Crystal record: Hf2CdN (Cmcm)

This crystal was built from Zr2ZnN (Cmcm; itself a constructed crystal) by replacing Zn by Cd, then replacing Zr by Hf.

r2SCAN: meta-GGA DFT (our DFT code), gave the structure
HSE06: hybrid DFT (our DFT code), relaxed for itself
PBEsol: plane-wave DFT (our DFT code), relaxed for itself
PET-OMat-S: machine-learned potential, relaxed for itself

Computing times, on virtual CPUs of a shared AMD EPYC server
Method | k-points | One run
r2SCAN (our DFT code) | 11×8×11 | 90 s on 2 CPUs
PBEsol (our DFT code) | 11×8×11 | 1.9 min on 1 CPU
OFR2 (VASP) | 11×8×11 | not given
r2SCAN+rVV10 (our DFT code) | 11×8×11 | 46 s on 2 CPUs
HSE06 (our DFT code) | 9×7×9 | 55 s on 16 CPUs
PET-OMat-S | n/a | under 1 s on 1 CPU
One run is the wall time to compute the 8-atom cell from scratch, at fixed geometry with those k-points, plus any analysis of its bands, orbitals and charges, which differs between methods.

HSE06 tends to make a metal's bands too wide and its moments too large, so a GGA is often nearer to measurement. The density of states is a broadened average over interpolated bands, and can be 20% or more from the value at the Fermi level itself.

The crystal is orthorhombic (Cmcm). Its primitive cell in POSCAR format:
Hf2CdN
1.0
3.2354 0 0
0 0 4.51
1.6177 -8.9764 0
N Cd Hf
2 2 4
Direct
0.7015 0.75 0.5969
0.2985 0.25 0.4031
0.457 0.75 0.0861
0.543 0.25 0.9139
0.118 0.75 0.7639
0.882 0.25 0.2361
0.2891 0.75 0.4219
0.7109 0.25 0.5781

At 0 K, r2SCAN finds no imaginary vibration at the zone centre.

Formation energy (eV/atom): r2SCAN gives −1.007, HSE06 gives −0.952, PBEsol gives −1.022, PET-OMat-S gives −0.972
Volume per atom (Å³): r2SCAN gives 16.37, HSE06 gives 16.47, PBEsol gives 16.01, PET-OMat-S gives 16.52
Bulk modulus (GPa): PBEsol gives 147, PET-OMat-S gives 128
Density of states at E_F (states/eV per atom): r2SCAN gives 0.38, HSE06 gives 0.30, PBEsol gives 0.43
Shear modulus (GPa): PBEsol gives 85, PET-OMat-S gives 78
Debye temperature from elasticity (K): PBEsol gives 343, PET-OMat-S gives 329

It has no band gap in r2SCAN, and the states at the Fermi level are mainly Hf d. It has none in HSE06 either.